Relaxed structures: I4/mmm TiH2(101) on R-3m Ba2PCl(0001)

9 cells of TiH2(101) on 4 of Ba2PCl(0001), with [11-1] along [11-20]; the film is strained by +2.1% and −3.0% in the plane and +0.4% along its normal. The learned potential PET-MAD placed the film on the substrate, for up to three pairs of terminations. DFT then relaxed up to 6 Å on each side of the interface, with the rest of the substrate held and the rest of the film rigid, and the same atoms of each slab alone.

The interface (24 Ba, 12 Cl, 72 H, 12 P and 36 Ti atoms), relaxed in r2SCAN+rVV10:
156
Lattice="-4.6446 8.0446 0 -4.6446 -8.0446 0 0 0 46.08" pbc="T T F"
Cl -4.577 -2.722 6.77
Cl -2.254 1.3 6.77
Ba -6.854 -4.092 8.487
Ba -4.532 -0.069 8.487
Ba -2.426 -3.965 8.638
Ba -0.104 0.057 8.638
P -6.978 -1.339 10.2
P -4.656 2.683 10.2
P -4.64 -5.369 10.316
P -2.317 -1.347 10.316
Ba -4.689 -2.659 11.945
Ba -6.925 1.31 11.915
Ba -2.367 1.364 11.945
Ba -4.603 5.333 11.915
Cl -2.322 -4.022 14.014
Cl -4.645 0 14.014
Cl 0 0 14.014
Cl -2.322 4.022 14.014
Ba -4.645 -5.363 16.051
Ba -6.967 -1.341 16.051
Ba -2.322 -1.341 16.051
Ba -4.645 2.682 16.051
P -4.645 -2.682 17.736
P -6.967 1.341 17.736
P -2.322 1.341 17.736
P -4.645 5.363 17.736
Ba -2.322 -4.022 19.42
Ba -4.645 0 19.42
Ba 0 0 19.42
Ba -2.322 4.022 19.42
Cl -4.645 -5.363 21.457
Cl -6.967 -1.341 21.457
Cl -2.322 -1.341 21.457
Cl -4.645 2.682 21.457
Ba -4.665 -2.67 23.457
Ba -7.007 1.353 23.507
Ba -2.351 1.358 23.476
Ba -4.676 5.39 23.507
P -6.965 -3.987 25.133
P -4.673 -0.018 25.133
P -2.365 -3.996 25.158
P -0.073 0.044 25.216
Ba -4.621 2.67 26.828
Ba -4.68 -5.298 26.879
Ba -7.039 -1.296 26.881
Ba -2.394 -1.337 26.877
Cl -6.958 1.498 28.296
Cl -4.774 5.282 28.296
H -3.734 -5.008 30.108
H -5.198 -2.364 30.144
H -2.173 -2.303 30.101
H -3.653 0.311 30.108
H -0.524 0.309 30.144
H -5.102 2.95 30.081
H -2.09 3.01 30.12
H -6.717 0.158 30.382
H -3.485 5.741 30.38
Ti -6.737 2.09 30.784
Ti -5.177 4.803 30.783
Ti -3.626 -3.263 30.942
Ti -5.221 -5.942 30.98
Ti -2.114 -0.545 30.968
Ti -3.62 2.085 30.985
Ti -6.679 -3.297 31.062
Ti -8.288 -0.578 31.127
Ti -5.134 -0.616 31.051
H -6.702 3.883 31.471
H -5.142 -4.171 31.623
H -3.6 -1.491 31.621
H -5.194 1.215 31.565
H -2.092 1.214 31.614
H -8.275 1.254 31.564
H -3.647 3.897 31.566
H -5.223 6.559 31.562
H -6.698 -1.49 31.692
H -3.622 -3.226 32.841
H -6.731 2.149 32.802
H -5.183 4.83 32.803
H -5.183 -5.901 32.87
H -6.726 -3.231 32.925
H -5.173 -0.534 32.917
H -2.089 -0.537 32.864
H -3.647 2.151 32.868
H -8.282 -0.528 32.959
Ti -5.202 1.277 33.541
Ti -6.72 3.94 33.488
Ti -3.665 3.942 33.548
Ti -5.197 6.603 33.55
Ti -5.167 -4.115 33.57
Ti -6.724 -1.43 33.599
Ti -3.622 -1.435 33.565
Ti -8.262 1.285 33.551
Ti -2.095 1.257 33.567
H -3.61 -4.977 34.187
H -5.168 -2.319 34.209
H -2.086 -2.329 34.186
H -6.73 0.384 34.201
H -3.647 0.376 34.199
H -0.534 0.376 34.196
H -5.199 3.061 34.184
H -2.095 3.058 34.2
H -3.646 5.731 34.202
H -5.18 -4.037 35.49
H -6.728 -1.355 35.49
H -3.632 -1.355 35.49
H -8.277 1.326 35.49
H -5.18 1.326 35.49
H -2.084 1.326 35.49
H -6.728 4.008 35.49
H -3.632 4.008 35.49
H -5.18 6.689 35.49
Ti -3.633 -4.925 36.117
Ti -5.181 -2.243 36.117
Ti -2.085 -2.243 36.117
Ti -6.729 0.438 36.117
Ti -3.633 0.438 36.117
Ti -0.536 0.438 36.117
Ti -5.181 3.12 36.117
Ti -2.085 3.12 36.117
Ti -3.633 5.801 36.117
H -5.177 -5.811 36.781
H -6.725 -3.129 36.781
H -3.629 -3.129 36.781
H -8.274 -0.448 36.781
H -5.177 -0.448 36.781
H -2.081 -0.448 36.781
H -6.725 2.234 36.781
H -3.629 2.234 36.781
H -5.177 4.915 36.781
H -3.621 -4.887 38.024
H -5.169 -2.206 38.024
H -2.073 -2.206 38.024
H -6.718 0.476 38.024
H -3.621 0.476 38.024
H -0.525 0.476 38.024
H -5.169 3.157 38.024
H -2.073 3.157 38.024
H -3.621 5.839 38.024
Ti -5.17 -5.777 38.625
Ti -6.718 -3.096 38.625
Ti -3.621 -3.096 38.625
Ti -8.266 -0.414 38.625
Ti -5.17 -0.414 38.625
Ti -2.073 -0.414 38.625
Ti -6.718 2.268 38.625
Ti -3.621 2.268 38.625
Ti -5.17 4.949 38.625
H -5.168 -3.992 39.408
H -6.717 -1.311 39.408
H -3.62 -1.311 39.408
H -8.265 1.371 39.408
H -5.168 1.371 39.408
H -2.072 1.371 39.408
H -6.717 4.052 39.408
H -3.62 4.052 39.408
H -5.168 6.734 39.408

The strained slab of I4/mmm TiH2(101) alone (72 H and 36 Ti atoms), relaxed in r2SCAN+rVV10:
108
Lattice="-4.6446 8.0446 0 -4.6446 -8.0446 0 0 0 22.4" pbc="T T F"
H -3.672 -5.024 6.488
H -5.22 -2.342 6.488
H -2.123 -2.342 6.487
H -6.768 0.339 6.488
H -3.671 0.34 6.488
H -0.575 0.34 6.488
H -5.22 3.021 6.488
H -2.123 3.021 6.488
H -3.672 5.703 6.488
Ti -5.22 -5.92 7.331
Ti -6.768 -3.239 7.331
Ti -3.672 -3.239 7.331
Ti -8.316 -0.557 7.33
Ti -5.22 -0.557 7.33
Ti -2.123 -0.557 7.33
Ti -6.768 2.125 7.33
Ti -3.672 2.125 7.33
Ti -5.22 4.806 7.33
H -5.219 -4.13 7.946
H -6.767 -1.448 7.946
H -3.67 -1.448 7.946
H -8.315 1.233 7.946
H -5.218 1.233 7.946
H -2.122 1.233 7.946
H -6.767 3.915 7.946
H -3.67 3.915 7.946
H -5.218 6.596 7.946
H -5.211 -5.9 9.218
H -6.759 -3.218 9.219
H -3.663 -3.218 9.218
H -8.307 -0.537 9.218
H -5.211 -0.537 9.218
H -2.115 -0.537 9.218
H -6.759 2.145 9.218
H -3.663 2.145 9.218
H -5.211 4.826 9.218
Ti -5.209 -4.11 9.91
Ti -6.758 -1.429 9.91
Ti -3.661 -1.429 9.91
Ti -8.306 1.253 9.91
Ti -5.21 1.253 9.91
Ti -2.113 1.253 9.91
Ti -6.758 3.934 9.91
Ti -3.661 3.934 9.91
Ti -5.21 6.616 9.91
H -3.659 -5 10.549
H -5.207 -2.318 10.549
H -2.111 -2.318 10.549
H -6.756 0.363 10.549
H -3.659 0.363 10.549
H -0.563 0.363 10.549
H -5.207 3.045 10.549
H -2.111 3.045 10.549
H -3.659 5.726 10.549
H -5.194 -4.088 11.839
H -6.742 -1.406 11.839
H -3.646 -1.406 11.839
H -8.29 1.275 11.839
H -5.194 1.275 11.839
H -2.098 1.275 11.839
H -6.742 3.957 11.839
H -3.646 3.957 11.839
H -5.194 6.639 11.839
Ti -3.647 -4.976 12.466
Ti -5.195 -2.294 12.466
Ti -2.099 -2.294 12.466
Ti -6.743 0.388 12.466
Ti -3.647 0.388 12.466
Ti -0.55 0.388 12.466
Ti -5.195 3.069 12.466
Ti -2.099 3.069 12.466
Ti -3.647 5.751 12.466
H -5.191 -5.862 13.13
H -6.739 -3.18 13.13
H -3.643 -3.18 13.13
H -8.287 -0.498 13.13
H -5.191 -0.498 13.13
H -2.095 -0.498 13.13
H -6.739 2.183 13.13
H -3.643 2.183 13.13
H -5.191 4.865 13.13
H -3.635 -4.938 14.373
H -5.183 -2.256 14.373
H -2.087 -2.256 14.373
H -6.731 0.425 14.373
H -3.635 0.425 14.373
H -0.539 0.425 14.373
H -5.183 3.107 14.373
H -2.087 3.107 14.373
H -3.635 5.788 14.373
Ti -5.184 -5.828 14.974
Ti -6.732 -3.146 14.974
Ti -3.635 -3.146 14.974
Ti -8.28 -0.465 14.974
Ti -5.184 -0.465 14.974
Ti -2.087 -0.465 14.974
Ti -6.732 2.217 14.974
Ti -3.635 2.217 14.974
Ti -5.184 4.898 14.974
H -5.182 -4.043 15.757
H -6.731 -1.361 15.757
H -3.634 -1.362 15.757
H -8.279 1.32 15.757
H -5.182 1.32 15.757
H -2.086 1.32 15.757
H -6.731 4.002 15.757
H -3.634 4.002 15.757
H -5.182 6.683 15.757
